Relaxed point defects in Tb6PtBr10 (P-1)

Each is one defect in a periodic cell, named by the atoms that it adds and removes. Nearby atoms may have rearranged, and its site needn't be the most stable one. Unless it was free, the lattice is the bulk crystal's, which may come from another functional.

Tb in place of one Br atom (Br29Pt3Tb19, charge +2, atomic moments summing to 1.3 μB), loosely relaxed in r2SCAN+rVV10:
51
Lattice="-3.6473 5.365 8.3423 -6.0991 3.4021 -8.3534 -11.9479 -8.6684 0.0631" pbc="T T T"
Tb -15.93 -4.607 -6.745
Tb -7.195 2.171 -6.225
Br -13.373 -4.136 -5.258
Br -4.867 2.547 -4.52
Br -12.172 2.649 -4.483
Br -8.539 1.074 -3.826
Br -11.968 -1.039 -3.049
Br -19.157 -1.141 -2.949
Br -10.869 5.508 -2.361
Br -15.856 -3.132 -2.259
Br -8.478 -3.088 -2.304
Tb -6.152 1.249 -2.219
Tb -13.404 1.339 -2.11
Tb -9.392 -0.54 -1.592
Br -12.084 -4.859 -1.467
Tb -16.624 -0.405 -1.523
Tb -6.207 -2.289 -0.861
Tb -13.397 -2.233 -0.836
Tb -8.689 6.311 -0.79
Br -3.529 1.837 -0.745
Br -18.083 2.011 -0.677
Br -10.859 1.963 -0.719
Tb -5.331 4.095 -0.269
Pt -14.474 0.086 0.026
Pt -7.24 0.093 -0.021
Pt -9.72 8.719 -0.022
Br -10.862 -1.808 0.705
Br -3.64 -1.845 0.717
Br -18.059 -1.833 0.799
Tb -8.383 2.409 0.824
Tb -12.94 -6.342 0.875
Tb -15.493 2.464 0.885
Br -14.701 -3.845 1.333
Br -7.177 -3.739 1.477
Tb -5.086 0.602 1.557
Tb -12.335 0.699 1.583
Br -9.71 4.931 1.586
Tb -8.335 -1.138 2.109
Tb -15.526 -1.094 2.202
Br -10.753 -5.489 2.405
Br -13.246 3.238 2.37
Br -6.022 3.226 2.383
Br -2.523 1.184 3.006
Br -9.782 1.197 3.077
Br -13.201 -0.885 3.874
Br -16.778 -2.488 4.532
Br -9.575 -2.455 4.487
Br -8.287 4.226 5.309
Tb -14.489 -2.115 6.266
Tb -5.713 4.621 6.762
Br -8.433 0.539 6.907

Tb in place of one Br atom (Br29Pt3Tb19, charge +4), relaxed in r2SCAN+rVV10:
51
Lattice="-3.6473 5.365 8.3423 -6.0991 3.4021 -8.3534 -11.9479 -8.6684 0.0631" pbc="T T T"
Tb -15.922 -4.614 -6.721
Tb -7.254 2.132 -6.198
Br -13.388 -4.152 -5.248
Br -4.984 2.62 -4.464
Br -8.593 1.03 -3.818
Br -12.005 -1.055 -3.084
Br -19.17 -1.13 -2.922
Br -15.865 -3.12 -2.253
Br -8.502 -3.132 -2.332
Tb -6.214 1.11 -2.252
Br -10.854 5.565 -2.33
Tb -13.392 1.344 -2.115
Tb -9.458 -0.617 -1.624
Tb -16.618 -0.369 -1.523
Br -12.064 -4.857 -1.443
Tb -6.221 -2.361 -0.921
Tb -13.385 -2.226 -0.843
Br -3.551 1.884 -0.83
Tb -8.658 6.278 -0.769
Br -10.848 1.963 -0.744
Br -18.089 2.011 -0.633
Tb -5.256 4.181 -0.208
Pt -7.257 0.049 -0.038
Pt -14.465 0.1 0.037
Pt -9.705 8.708 -0.007
Br -10.864 -1.815 0.708
Br -3.652 -1.838 0.689
Br -18.017 -1.822 0.81
Tb -8.385 2.414 0.782
Tb -12.968 -6.341 0.859
Tb -15.479 2.499 0.919
Br -14.691 -3.84 1.342
Br -7.201 -3.724 1.441
Tb -5.075 0.594 1.556
Tb -12.308 0.728 1.584
Br -9.653 4.945 1.626
Tb -8.344 -1.135 2.106
Tb -15.498 -1.067 2.232
Br -10.807 -5.548 2.433
Br -6.019 3.226 2.355
Br -13.223 3.255 2.373
Br -2.522 1.176 3.006
Br -9.752 1.214 3.05
Br -13.165 -0.866 3.871
Br -6.088 -0.712 3.855
Br -9.547 -2.46 4.481
Br -16.732 -2.501 4.55
Br -8.257 4.195 5.298
Tb -14.447 -2.07 6.245
Tb -5.724 4.662 6.774
Br -8.405 0.526 6.918

Tb in place of one Br atom (Br29Pt3Tb19, charge -2, atomic moments summing to 1.3 μB), relaxed in r2SCAN+rVV10:
51
Lattice="-3.6473 5.365 8.3423 -6.0991 3.4021 -8.3534 -11.9479 -8.6684 0.0631" pbc="T T T"
Tb -15.833 -4.684 -6.821
Tb -7.133 2.156 -6.266
Br -13.332 -4.113 -5.239
Br -4.928 2.61 -4.487
Br -12.176 2.658 -4.474
Br -8.499 1.033 -3.853
Br -11.983 -1.091 -3.009
Br -15.58 -3.244 -2.454
Br -8.477 -3.036 -2.344
Br -10.823 5.5 -2.328
Tb -13.506 1.241 -2.145
Tb -6.232 1.562 -2.044
Br -11.997 -4.858 -1.46
Tb -9.401 -0.483 -1.538
Tb -16.763 -0.806 -1.327
Tb -6.206 -2.222 -0.868
Tb -13.487 -2.302 -0.757
Br -3.51 1.889 -0.756
Tb -8.481 6.233 -0.825
Br -10.92 1.949 -0.734
Tb -5.165 4.473 -0.162
Pt -9.688 8.689 -0.079
Pt -14.502 0.078 0.03
Pt -7.271 0.086 0.006
Br -10.89 -1.79 0.739
Br -3.646 -1.843 0.714
Tb -12.914 -6.385 0.836
Tb -15.599 2.399 0.819
Tb -8.225 2.546 0.756
Br -18.29 -1.86 1.179
Br -7.158 -3.725 1.461
Tb -5.115 0.701 1.5
Br -9.821 4.891 1.516
Br -14.446 -3.891 1.555
Tb -12.376 0.709 1.556
Tb -15.632 -1.214 2.095
Tb -8.361 -1.103 2.154
Br -10.689 -5.519 2.303
Br -13.347 3.249 2.326
Br -5.945 3.267 2.469
Br -2.5 1.145 2.979
Br -9.8 1.23 3.065
Br -13.287 -0.78 3.87
Br -9.612 -2.618 4.472
Br -16.814 -2.455 4.552
Br -13.09 -4.499 5.237
Br -8.334 4.358 5.324
Tb -14.467 -2.166 6.208
Tb -5.711 4.61 6.767
Br -8.51 0.502 6.851
Br -11.967 -1.444 7.564

Tb in place of one Br atom (Br29Pt3Tb19, charge -4, atomic moments summing to 1.2 μB), loosely relaxed in r2SCAN+rVV10:
51
Lattice="-3.6473 5.365 8.3423 -6.0991 3.4021 -8.3534 -11.9479 -8.6684 0.0631" pbc="T T T"
Tb -15.663 -4.788 -6.957
Tb -7.099 2.148 -6.278
Br -16.679 -2.18 -6.078
Br -13.361 -4.068 -5.132
Br -4.924 2.645 -4.486
Br -12.166 2.672 -4.48
Br -8.475 1 -3.874
Br -12.016 -1.095 -3.017
Br -15.725 -3.199 -2.375
Br -8.481 -3.015 -2.369
Br -10.753 5.514 -2.349
Tb -13.567 1.236 -2.159
Tb -6.22 1.615 -1.997
Br -12.006 -4.86 -1.468
Tb -9.413 -0.462 -1.548
Tb -16.993 -0.776 -1.149
Tb -6.196 -2.224 -0.872
Br -3.432 1.883 -0.868
Tb -13.541 -2.304 -0.785
Br -10.971 1.939 -0.752
Tb -8.353 6.317 -0.822
Tb -5.135 4.386 -0.057
Pt -9.7 8.705 -0.065
Pt -14.512 0.056 0.018
Pt -7.29 0.05 -0.022
Br -3.643 -1.859 0.718
Br -10.911 -1.785 0.721
Tb -8.168 2.534 0.737
Tb -15.69 2.329 0.829
Tb -12.843 -6.372 0.858
Br -18.322 -2.058 1.352
Tb -5.106 0.778 1.401
Br -7.127 -3.713 1.48
Tb -12.408 0.695 1.541
Br -9.804 4.872 1.477
Br -14.429 -3.871 1.562
Tb -15.714 -1.195 2.108
Tb -8.349 -1.076 2.156
Br -13.4 3.224 2.322
Br -5.969 3.265 2.575
Br -2.503 1.139 2.949
Br -9.811 1.25 3.058
Br -13.317 -0.741 3.877
Br -9.637 -2.565 4.43
Br -16.761 -2.475 4.578
Br -13.06 -4.511 5.1
Br -8.336 4.35 5.321
Tb -14.408 -2.22 6.228
Tb -5.69 4.595 6.782
Br -8.501 0.496 6.883
Br -11.963 -1.242 7.477

Tb in place of one Br atom (Br29Pt3Tb19, charge +3, atomic moments summing to 0.6 μB), loosely relaxed in r2SCAN+rVV10:
51
Lattice="-3.6473 5.365 8.3423 -6.0991 3.4021 -8.3534 -11.9479 -8.6684 0.0631" pbc="T T T"
Tb -15.939 -4.596 -6.711
Tb -7.231 2.16 -6.22
Br -13.377 -4.137 -5.248
Br -4.957 2.606 -4.459
Br -8.588 1.049 -3.829
Br -11.999 -1.059 -3.075
Br -19.155 -1.124 -2.926
Br -8.499 -3.122 -2.328
Tb -6.209 1.124 -2.252
Br -10.845 5.519 -2.345
Br -15.871 -3.131 -2.235
Tb -13.395 1.334 -2.112
Tb -9.446 -0.593 -1.624
Tb -16.615 -0.378 -1.513
Br -12.079 -4.851 -1.45
Tb -6.215 -2.357 -0.908
Tb -13.397 -2.217 -0.825
Br -3.543 1.863 -0.825
Tb -8.672 6.318 -0.773
Br -10.849 1.961 -0.744
Br -18.09 2.009 -0.64
Tb -5.269 4.154 -0.196
Pt -7.252 0.049 -0.049
Pt -14.465 0.101 0.042
Pt -9.719 8.725 -0.007
Br -10.853 -1.819 0.705
Br -3.651 -1.848 0.696
Br -18.037 -1.819 0.829
Tb -8.371 2.426 0.757
Tb -12.95 -6.338 0.873
Tb -15.481 2.482 0.901
Br -14.7 -3.839 1.366
Br -7.197 -3.731 1.448
Tb -5.082 0.588 1.542
Tb -12.308 0.717 1.581
Br -9.653 4.947 1.615
Tb -8.334 -1.127 2.096
Tb -15.505 -1.07 2.231
Br -10.786 -5.502 2.438
Br -6.02 3.207 2.373
Br -13.225 3.25 2.367
Br -9.743 1.222 3.044
Br -2.539 1.189 2.999
Br -13.171 -0.884 3.874
Br -6.079 -0.728 3.852
Br -16.759 -2.495 4.538
Br -9.558 -2.45 4.478
Br -8.27 4.191 5.297
Tb -14.475 -2.095 6.267
Tb -5.705 4.626 6.76
Br -8.409 0.526 6.904

Tb in place of one Br atom (Br29Pt3Tb19, charge +1, atomic moments summing to 0.6 μB), loosely relaxed in r2SCAN+rVV10:
51
Lattice="-3.6473 5.365 8.3423 -6.0991 3.4021 -8.3534 -11.9479 -8.6684 0.0631" pbc="T T T"
Tb -15.9 -4.653 -6.762
Tb -7.176 2.155 -6.234
Br -13.352 -4.102 -5.242
Br -4.843 2.524 -4.523
Br -12.173 2.637 -4.486
Br -8.555 1.073 -3.834
Br -19.146 -1.147 -2.969
Br -11.968 -1.051 -3.032
Br -10.876 5.484 -2.357
Br -15.824 -3.128 -2.258
Br -8.476 -3.08 -2.304
Tb -6.185 1.325 -2.192
Tb -13.402 1.336 -2.114
Tb -9.379 -0.522 -1.579
Br -12.093 -4.866 -1.478
Tb -16.627 -0.423 -1.516
Tb -6.199 -2.267 -0.865
Tb -13.404 -2.236 -0.812
Tb -8.661 6.242 -0.787
Br -3.518 1.814 -0.732
Br -18.081 2.011 -0.702
Br -10.871 1.959 -0.719
Tb -5.348 4.093 -0.255
Pt -14.477 0.098 0.028
Pt -7.241 0.096 -0.015
Pt -9.72 8.717 -0.026
Br -3.643 -1.864 0.728
Br -10.873 -1.804 0.714
Br -18.063 -1.806 0.811
Tb -8.35 2.471 0.771
Tb -12.948 -6.351 0.871
Tb -15.514 2.472 0.874
Br -14.639 -3.812 1.39
Br -7.181 -3.731 1.474
Tb -5.084 0.601 1.547
Tb -12.336 0.712 1.585
Br -9.765 4.908 1.596
Tb -8.344 -1.12 2.109
Tb -15.548 -1.092 2.194
Br -10.728 -5.507 2.366
Br -13.27 3.243 2.372
Br -5.988 3.212 2.407
Br -2.515 1.174 3.003
Br -9.785 1.214 3.07
Br -13.226 -0.84 3.882
Br -16.8 -2.49 4.52
Br -9.584 -2.463 4.491
Br -8.298 4.253 5.308
Tb -14.502 -2.157 6.251
Tb -5.711 4.596 6.768
Br -8.449 0.534 6.891

Tb in place of one Br atom (Br29Pt3Tb19, charge -1, atomic moments summing to 0.6 μB), loosely relaxed in r2SCAN+rVV10:
51
Lattice="-3.6473 5.365 8.3423 -6.0991 3.4021 -8.3534 -11.9479 -8.6684 0.0631" pbc="T T T"
Tb -15.847 -4.678 -6.803
Tb -7.162 2.165 -6.254
Br -13.33 -4.107 -5.242
Br -4.935 2.603 -4.481
Br -12.177 2.672 -4.477
Br -8.508 1.056 -3.834
Br -19.172 -1.144 -3.04
Br -11.975 -1.069 -3.028
Br -15.559 -3.265 -2.416
Br -8.476 -3.052 -2.343
Br -10.865 5.512 -2.338
Tb -13.484 1.273 -2.138
Tb -6.211 1.463 -2.06
Tb -9.401 -0.507 -1.55
Br -11.996 -4.862 -1.466
Tb -16.701 -0.748 -1.373
Tb -6.209 -2.243 -0.86
Tb -13.405 -2.269 -0.777
Br -3.503 1.886 -0.775
Tb -8.587 6.262 -0.8
Br -10.904 1.954 -0.726
Tb -5.158 4.442 -0.192
Pt -9.708 8.709 -0.062
Pt -14.487 0.069 0.028
Pt -7.28 0.069 0.007
Br -10.884 -1.797 0.748
Br -3.655 -1.842 0.722
Tb -8.26 2.503 0.743
Tb -12.919 -6.361 0.842
Tb -15.584 2.405 0.825
Br -18.264 -1.828 1.1
Br -14.479 -3.87 1.515
Br -7.169 -3.743 1.464
Tb -5.118 0.7 1.485
Br -9.796 4.898 1.549
Tb -12.371 0.72 1.57
Tb -15.606 -1.184 2.117
Tb -8.354 -1.124 2.159
Br -10.704 -5.524 2.333
Br -13.339 3.255 2.33
Br -5.989 3.286 2.427
Br -9.792 1.23 3.05
Br -2.523 1.166 2.969
Br -13.271 -0.799 3.875
Br -9.601 -2.615 4.485
Br -16.802 -2.477 4.533
Br -8.339 4.331 5.317
Tb -14.474 -2.168 6.216
Tb -5.734 4.631 6.776
Br -8.505 0.507 6.857
Br -11.966 -1.453 7.575

Tb in place of one Br atom (Br29Pt3Tb19, charge -3, atomic moments summing to 1.9 μB), relaxed in r2SCAN+rVV10:
51
Lattice="-3.6473 5.365 8.3423 -6.0991 3.4021 -8.3534 -11.9479 -8.6684 0.0631" pbc="T T T"
Tb -15.659 -4.81 -6.925
Tb -7.081 2.127 -6.267
Br -16.665 -2.196 -6.081
Br -13.33 -4.081 -5.183
Br -12.189 2.646 -4.49
Br -5.006 2.765 -4.427
Br -8.48 1.03 -3.859
Br -12.025 -1.089 -3.014
Br -15.7 -3.23 -2.402
Br -8.491 -2.982 -2.413
Br -10.652 5.484 -2.324
Tb -13.544 1.248 -2.163
Tb -6.217 1.626 -2.011
Tb -9.416 -0.443 -1.56
Br -12.029 -4.852 -1.45
Tb -16.855 -0.671 -1.397
Tb -6.217 -2.209 -0.918
Tb -13.57 -2.303 -0.778
Tb -8.296 6.278 -0.757
Br -10.964 1.944 -0.741
Br -3.476 1.931 -0.746
Tb -5.163 4.493 -0.056
Pt -21.578 -0.006 0.001
Pt -14.572 0.078 -0.005
Pt -7.275 0.083 -0.031
Br -3.618 -1.867 0.681
Br -10.927 -1.764 0.706
Tb -15.671 2.39 0.802
Tb -8.16 2.554 0.771
Tb -12.831 -6.415 0.855
Br -7.128 -3.696 1.454
Tb -12.443 0.692 1.52
Tb -5.096 0.652 1.454
Br -9.845 4.847 1.496
Br -14.423 -3.87 1.551
Br -18.52 -2.24 1.729
Tb -15.802 -1.221 2.039
Tb -8.377 -1.095 2.1
Br -13.385 3.239 2.297
Br -5.85 3.169 2.539
Br -2.476 1.115 2.952
Br -9.837 1.222 3.032
Br -13.414 -0.739 3.826
Br -9.654 -2.558 4.425
Br -16.735 -2.474 4.617
Br -13.103 -4.5 5.124
Br -8.273 4.365 5.326
Tb -14.396 -2.183 6.238
Br -8.478 0.52 6.85
Tb -5.613 4.555 6.764
Br -11.979 -1.19 7.489

Tb in place of one Br atom (Br29Pt3Tb19, charge -5, atomic moments summing to 0.6 μB), relaxed in r2SCAN+rVV10:
51
Lattice="-3.6473 5.365 8.3423 -6.0991 3.4021 -8.3534 -11.9479 -8.6684 0.0631" pbc="T T T"
Tb -7.099 2.151 -6.271
Br -16.681 -2.173 -6.082
Br -13.351 -4.084 -5.111
Br -4.922 2.646 -4.489
Br -12.151 2.689 -4.495
Br -8.477 0.976 -3.881
Br -12.021 -1.118 -3
Br -15.763 -3.151 -2.421
Br -8.458 -3.008 -2.37
Br -10.772 5.522 -2.337
Tb -13.556 1.222 -2.163
Tb -6.213 1.626 -2.012
Br -11.998 -4.851 -1.459
Tb -9.412 -0.461 -1.537
Tb -17.017 -0.819 -1.11
Tb -6.173 -2.206 -0.867
Br -3.413 1.915 -0.924
Tb -13.624 -2.348 -0.757
Br -10.966 1.934 -0.752
Tb -8.347 6.3 -0.816
Pt -9.71 8.699 -0.056
Pt -14.494 0.068 0.014
Pt -7.275 0.069 -0.034
Tb -5.107 4.405 -0.041
Br -3.64 -1.865 0.735
Br -10.896 -1.784 0.724
Tb -8.149 2.567 0.725
Tb -15.716 2.305 0.818
Tb -12.85 -6.374 0.856
Br -18.341 -2.067 1.318
Tb -19.297 0.576 1.388
Tb -5.064 0.831 1.362
Br -7.114 -3.703 1.477
Tb -12.409 0.678 1.549
Br -9.834 4.862 1.479
Br -14.411 -3.883 1.615
Tb -15.743 -1.201 2.086
Tb -8.328 -1.06 2.143
Br -13.414 3.209 2.328
Br -6.006 3.237 2.597
Br -2.491 1.14 2.969
Br -9.787 1.263 3.053
Br -13.326 -0.745 3.879
Br -9.616 -2.552 4.405
Br -16.746 -2.501 4.569
Br -13.065 -4.513 5.13
Br -8.337 4.348 5.304
Tb -14.407 -2.225 6.241
Tb -5.71 4.615 6.799
Br -8.516 0.49 6.874
Br -11.973 -1.248 7.471

Pt in place of one Tb atom (Br30Pt4Tb17, charge +1), loosely relaxed in r2SCAN+rVV10:
51
Lattice="-3.6473 5.365 8.3423 -6.0991 3.4021 -8.3534 -11.9479 -8.6684 0.0631" pbc="T T T"
Pt -17.973 -5.195 -8.075
Br -9.642 1.587 -7.519
Br -13.151 -0.346 -6.841
Tb -7.155 2.168 -6
Br -13.421 -4.152 -5.18
Br -12.181 2.561 -4.415
Br -5.045 2.726 -4.355
Br -15.544 0.585 -3.983
Br -8.411 0.79 -3.825
Br -12.003 -1.024 -2.925
Br -15.721 -2.93 -2.496
Br -8.435 -2.923 -2.451
Tb -13.518 1.315 -2.094
Tb -6.15 1.319 -2.034
Br -10.656 5.794 -1.994
Br -12.385 -4.876 -1.555
Tb -16.927 -0.52 -1.53
Br -7.662 3.756 -1.525
Tb -9.433 -0.537 -1.44
Br -14.258 3.956 -1.233
Tb -13.589 -2.288 -0.844
Tb -6.21 -2.319 -0.841
Br -10.974 1.91 -0.586
Br -3.564 1.909 -0.583
Tb -8.197 6.512 -0.551
Pt -14.672 0.018 0.046
Pt -7.251 0.043 0.078
Pt -18.923 0.167 0.314
Br -17.611 -2.878 0.645
Br -10.996 -1.779 0.751
Tb -15.877 2.308 0.842
Tb -8.333 2.389 0.95
Tb -12.973 -6.167 0.958
Br -10.339 -5.638 1.331
Br -14.229 -3.692 1.609
Tb -5.113 0.626 1.639
Tb -12.529 0.664 1.645
Br -9.468 5.075 1.678
Tb -8.379 -1.247 2.148
Tb -15.966 -1.16 2.204
Br -13.549 3.127 2.36
Br -6.192 2.935 2.723
Br -9.885 1.104 3.086
Br -2.445 1.207 3.082
Br -13.565 -0.726 3.89
Br -16.51 -2.562 4.811
Br -13.28 -4.379 5.253
Br -8.219 4.344 5.472
Tb -14.041 -1.76 6.642
Br -11.355 -0.892 6.754
Tb -5.663 4.815 6.964

Pt in place of one Tb atom (Br30Pt4Tb17, charge +3), loosely relaxed in r2SCAN+rVV10:
51
Lattice="-3.6473 5.365 8.3423 -6.0991 3.4021 -8.3534 -11.9479 -8.6684 0.0631" pbc="T T T"
Pt -18.043 -5.233 -8.215
Br -13.194 -0.45 -6.869
Tb -15.82 -4.657 -6.474
Br -16.755 -2.126 -5.902
Tb -7.228 2.14 -5.948
Br -13.207 -4.212 -5.212
Br -4.963 2.564 -4.381
Br -8.666 0.863 -3.856
Br -11.977 -1.182 -3.097
Br -8.314 -3.203 -2.523
Br -15.76 -3.146 -2.285
Tb -13.356 1.259 -2.185
Tb -9.423 -0.785 -1.771
Br -7.562 4.19 -1.686
Tb -16.615 -0.593 -1.502
Br -11.821 -4.854 -1.385
Br -14.452 3.865 -1.449
Tb -6.166 -2.479 -0.909
Tb -13.476 -2.39 -0.888
Br -10.691 1.796 -0.83
Pt -6.094 1.854 -0.8
Br -3.24 2.014 -0.788
Tb -8.795 6.563 -0.762
Br -18.046 1.917 -0.602
Pt -7.353 -0.213 -0.123
Pt -14.415 0.022 -0.035
Br -10.866 -1.911 0.612
Tb -8.191 2.688 0.612
Br -3.768 -1.658 0.738
Br -18.163 -1.764 0.834
Tb -12.847 -6.36 0.902
Tb -15.45 2.374 0.863
Br -14.297 -3.835 1.516
Tb -12.246 0.64 1.477
Tb -4.967 0.992 1.461
Br -9.762 5.009 1.487
Tb -8.409 -1.394 2.075
Tb -15.475 -1.232 2.108
Br -13.169 3.158 2.281
Br -6.259 3.158 2.611
Br -9.566 1.146 2.758
Br -2.497 1.22 3.021
Br -6.156 -0.716 3.653
Br -13.173 -0.803 3.829
Br -16.686 -2.499 4.527
Br -9.593 -2.53 4.496
Br -13.14 -4.395 5.404
Br -8.465 4.26 5.427
Br -4.896 2.316 6.079
Tb -14.406 -2 6.216
Tb -5.942 4.791 6.704

Pt in place of one Tb atom (Br30Pt4Tb17, charge -1, atomic moments summing to 1.5 μB), loosely relaxed in r2SCAN+rVV10:
51
Lattice="-3.6473 5.365 8.3423 -6.0991 3.4021 -8.3534 -11.9479 -8.6684 0.0631" pbc="T T T"
Pt -17.916 -5.188 -8.12
Br -9.598 1.608 -7.538
Br -16.714 -2.127 -5.971
Tb -7.042 2.257 -6.035
Br -13.317 -4.12 -5.127
Br -12.159 2.502 -4.451
Br -4.915 2.635 -4.346
Br -15.514 0.655 -4.009
Br -8.403 0.846 -3.856
Br -11.999 -1.031 -2.915
Br -8.41 -2.872 -2.505
Br -15.738 -3.09 -2.387
Tb -13.533 1.313 -2.068
Br -10.666 5.751 -2.062
Tb -6.112 1.333 -2.047
Tb -16.837 -0.524 -1.599
Br -7.635 3.763 -1.566
Tb -9.413 -0.484 -1.478
Br -11.959 -4.841 -1.323
Br -14.346 3.984 -1.332
Tb -13.604 -2.3 -0.821
Tb -6.21 -2.296 -0.844
Br -10.98 1.936 -0.606
Br -3.514 1.885 -0.585
Tb -8.229 6.531 -0.573
Pt -14.695 0.036 0.006
Pt -7.242 0.065 0.043
Pt -18.779 0.186 0.276
Br -10.997 -1.713 0.743
Br -17.745 -2.957 0.774
Tb -15.977 2.313 0.764
Tb -8.284 2.408 0.928
Tb -12.804 -6.175 1.089
Br -7.265 -3.767 1.394
Br -14.314 -3.745 1.57
Tb -5.115 0.615 1.61
Tb -12.642 0.727 1.605
Br -9.564 5.04 1.618
Tb -8.371 -1.186 2.124
Tb -16 -1.145 2.093
Br -13.631 3.212 2.319
Br -6.212 2.873 2.798
Br -9.921 1.143 3.015
Br -2.499 1.174 3.078
Br -13.575 -0.789 3.8
Br -16.579 -2.485 4.769
Br -13.234 -4.502 5.22
Br -8.226 4.337 5.465
Tb -14.081 -1.992 6.483
Br -11.454 -0.885 6.63
Tb -5.597 4.809 6.95

Pt in place of one Tb atom (Br30Pt4Tb17, charge -3), relaxed in r2SCAN+rVV10:
51
Lattice="-3.6473 5.365 8.3423 -6.0991 3.4021 -8.3534 -11.9479 -8.6684 0.0631" pbc="T T T"
Pt -17.932 -5.205 -8.153
Br -9.619 1.614 -7.52
Br -16.637 -2.089 -6.029
Tb -6.987 2.28 -6.035
Br -13.255 -4.117 -5.043
Br -12.143 2.544 -4.433
Br -4.872 2.634 -4.305
Br -15.483 0.638 -3.995
Br -8.401 0.797 -3.845
Br -11.976 -1.004 -2.899
Br -15.646 -3.041 -2.456
Br -8.39 -2.872 -2.46
Br -10.713 5.713 -2.062
Tb -13.533 1.331 -2.033
Tb -6.108 1.324 -2.041
Br -7.706 3.709 -1.607
Tb -16.869 -0.544 -1.546
Br -11.917 -4.774 -1.353
Tb -9.413 -0.485 -1.45
Br -14.379 3.994 -1.343
Tb -13.577 -2.293 -0.782
Tb -6.172 -2.291 -0.798
Br -10.967 1.948 -0.57
Br -3.538 1.9 -0.589
Tb -8.285 6.536 -0.581
Pt -14.684 0.036 0.002
Pt -7.234 0.063 0.063
Pt -18.738 0.215 0.326
Br -17.695 -3.018 0.569
Tb -16.153 2.212 0.733
Br -10.98 -1.699 0.786
Tb -8.285 2.414 0.923
Tb -12.747 -6.19 1.061
Br -7.233 -3.761 1.422
Br -14.319 -3.744 1.578
Tb -5.092 0.633 1.616
Tb -12.696 0.748 1.633
Br -9.507 4.993 1.689
Tb -16.118 -1.137 2.014
Tb -8.363 -1.18 2.155
Br -13.714 3.215 2.323
Br -6.187 2.92 2.764
Br -9.899 1.157 3.038
Br -2.521 1.187 3.085
Br -13.65 -0.783 3.777
Br -16.621 -2.517 4.712
Br -13.204 -4.528 5.193
Br -8.251 4.316 5.466
Tb -14.123 -2.015 6.475
Br -11.469 -0.898 6.54
Tb -5.563 4.834 6.985

Pt in place of one Tb atom (Br30Pt4Tb17, charge +2, atomic moments summing to 0.7 μB), loosely relaxed in r2SCAN+rVV10:
51
Lattice="-3.6473 5.365 8.3423 -6.0991 3.4021 -8.3534 -11.9479 -8.6684 0.0631" pbc="T T T"
Pt -18.032 -5.244 -8.216
Br -13.19 -0.431 -6.874
Tb -15.87 -4.689 -6.564
Tb -7.178 2.171 -6.026
Br -16.715 -2.1 -5.929
Br -13.244 -4.195 -5.225
Br -4.939 2.553 -4.406
Br -8.618 0.859 -3.876
Br -11.986 -1.156 -3.085
Br -19.197 -1.004 -2.976
Br -8.295 -3.177 -2.501
Br -15.748 -3.136 -2.292
Tb -13.37 1.272 -2.178
Tb -9.41 -0.746 -1.788
Br -7.528 4.104 -1.739
Tb -16.629 -0.597 -1.493
Br -11.84 -4.815 -1.403
Br -14.472 3.879 -1.432
Tb -13.482 -2.383 -0.869
Tb -6.14 -2.421 -0.896
Br -10.713 1.805 -0.829
Pt -6.069 1.84 -0.809
Br -3.255 2.019 -0.769
Tb -8.761 6.481 -0.807
Br -18.044 1.919 -0.629
Pt -7.362 -0.197 -0.097
Pt -14.429 0.034 -0.027
Br -10.869 -1.885 0.611
Tb -8.198 2.644 0.59
Br -18.121 -1.806 0.811
Br -3.759 -1.656 0.762
Tb -12.864 -6.299 0.932
Tb -15.482 2.378 0.866
Br -14.351 -3.792 1.529
Tb -12.267 0.635 1.493
Tb -4.963 0.975 1.468
Br -9.724 4.951 1.481
Tb -8.411 -1.386 2.086
Tb -15.505 -1.204 2.13
Br -13.196 3.155 2.291
Br -6.287 3.124 2.609
Br -9.591 1.142 2.769
Br -2.526 1.228 3.034
Br -6.167 -0.722 3.686
Br -13.2 -0.794 3.845
Br -16.704 -2.512 4.516
Br -9.607 -2.511 4.517
Br -8.396 4.255 5.449
Br -4.905 2.268 6.068
Tb -14.461 -2.047 6.27
Tb -5.851 4.796 6.782

Pt in place of one Tb atom (Br30Pt4Tb17, charge -2, atomic moments summing to 0.7 μB), loosely relaxed in r2SCAN+rVV10:
51
Lattice="-3.6473 5.365 8.3423 -6.0991 3.4021 -8.3534 -11.9479 -8.6684 0.0631" pbc="T T T"
Pt -17.916 -5.207 -8.143
Br -9.609 1.601 -7.519
Br -16.651 -2.097 -6.009
Tb -6.99 2.239 -6.043
Br -13.319 -4.134 -5.116
Br -12.156 2.547 -4.431
Br -4.875 2.615 -4.326
Br -15.508 0.659 -3.986
Br -8.384 0.791 -3.857
Br -11.989 -1.004 -2.907
Br -8.418 -2.871 -2.467
Br -15.668 -3.057 -2.437
Br -10.693 5.721 -2.064
Tb -13.538 1.328 -2.046
Tb -6.109 1.323 -2.033
Tb -16.898 -0.555 -1.586
Br -7.705 3.72 -1.604
Tb -9.408 -0.477 -1.454
Br -11.911 -4.771 -1.36
Br -14.367 4.002 -1.342
Tb -13.585 -2.29 -0.797
Tb -6.199 -2.282 -0.814
Br -10.982 1.947 -0.578
Br -3.517 1.892 -0.597
Tb -8.268 6.521 -0.559
Pt -14.724 0.038 -0.004
Pt -7.234 0.072 0.074
Pt -18.763 0.188 0.314
Br -17.7 -3.003 0.624
Tb -16.061 2.277 0.747
Br -10.995 -1.686 0.774
Tb -8.285 2.419 0.928
Tb -12.736 -6.175 1.039
Br -7.236 -3.756 1.424
Br -14.311 -3.752 1.566
Tb -5.079 0.63 1.619
Tb -12.688 0.744 1.618
Br -9.521 4.991 1.676
Tb -16.054 -1.163 2.058
Tb -8.374 -1.178 2.153
Br -13.675 3.23 2.316
Br -6.188 2.901 2.78
Br -9.912 1.158 3.037
Br -2.458 1.176 3.059
Br -13.624 -0.787 3.789
Br -16.607 -2.504 4.742
Br -13.265 -4.517 5.198
Br -8.238 4.32 5.471
Tb -14.115 -1.987 6.493
Br -11.476 -0.883 6.604
Tb -5.583 4.81 6.975
